Crystal record: Y6Ru5Ag (Immm)

The starting structure is a guess, made by putting other elements into another crystal's structure, and relaxing or resizing it with learned potentials.

How was it computed?
The geometry is from r2SCAN (our DFT code, 500 eV cutoff) under symmetry constraints. Single-point runs followed with the hybrid HSE06 (our DFT code). Values from PBEsol (our DFT code) follow a separate relaxation.

Computing times, on virtual CPUs of a shared AMD EPYC server
Method | k-points | One run
r2SCAN (our DFT code) | 7×7×7 | 2.3 min on 1 CPU
r2SCAN (VASP) | 7×7×7 | not given
PBEsol (our DFT code) | 7×7×7 | 84 s on 1 CPU
r2SCAN+D3(BJ)+SOC (our DFT code) | 7×7×7 | 2.2 min on 4 CPUs
TASK (VASP) | 7×7×7 | not given
HSE06 (our DFT code) | 7×7×7 | 80 s on 16 CPUs
One run is the wall time to compute the 12-atom cell from scratch, at fixed geometry with those k-points, plus any analysis of its bands, orbitals and charges, which differs between methods.

HSE06 tends to make a metal's bands too wide and its moments too large, so a GGA is often nearer to measurement. The density of states is a broadened average over interpolated bands, and can be 20% or more from the value at the Fermi level itself.

Where are the atoms?
data_Y6Ru5Ag
_symmetry_space_group_name_H-M 'Immm'
_symmetry_Int_Tables_number 71
_cell_length_a 4.849
_cell_length_b 6.885
_cell_length_c 14.465
_cell_angle_alpha 90
_cell_angle_beta 90
_cell_angle_gamma 90
loop_
_atom_site_label
_atom_site_fract_x
_atom_site_fract_y
_atom_site_fract_z
Y1 0 0.2385 0
Y2 0 0.256 0.3291
Ru1 0.5 0 0
Ru2 0 0 0.166
Ru3 0 0.5 0.1652
Ag1 0 0 0.5

What is known of its stability?
At 0 K, PBEsol finds no imaginary vibration at the zone centre.

What does the calculation predict?
Formation energy (eV/atom): r2SCAN gives −0.348, PBEsol gives −0.280
Volume per atom (Å³): r2SCAN gives 20.12, PBEsol gives 19.46
Bulk modulus (GPa): PBEsol gives 116
Density of states within 0.4 eV of E_F (states/eV per atom): r2SCAN gives 0.56, HSE06 gives 0.43, PBEsol gives 0.64
Shear modulus (GPa): PBEsol gives 46
Debye temperature from elasticity (K): PBEsol gives 295

It has no band gap in r2SCAN, and the states at the Fermi level are mainly Ru d and Y d. It has none in HSE06 either.